Relaxed structures: Fm-3m ThSe(100) on P-6m2 WC(10-10)

1 cell of ThSe(100) on 2 of WC(10-10), with [01-1] along [1-213]; the film is strained by −2.0% and −4.4% in the plane and +1.4% along its normal. The learned potential PET-MAD placed the film on the substrate, for up to three pairs of terminations. DFT then relaxed up to 6 Å on each side of the interface, with the rest of the substrate held and the rest of the film rigid, and the same atoms of each slab alone.

The strained slab of Fm-3m ThSe(100) alone (4 Se and 4 Th atoms), relaxed in r2SCAN+rVV10:
8
Lattice="2.8329 2.9049 0 -2.8329 2.9049 0 0 0 23.04" pbc="T T F"
Se -0.314 0.342 6.593
Th -0.313 3.246 7.311
Th -0.314 0.345 9.808
Se -0.314 3.251 10.343
Se -0.315 0.344 12.841
Th -0.315 3.25 13.367
Th 2.508 3.231 15.78
Se -0.327 3.233 16.527
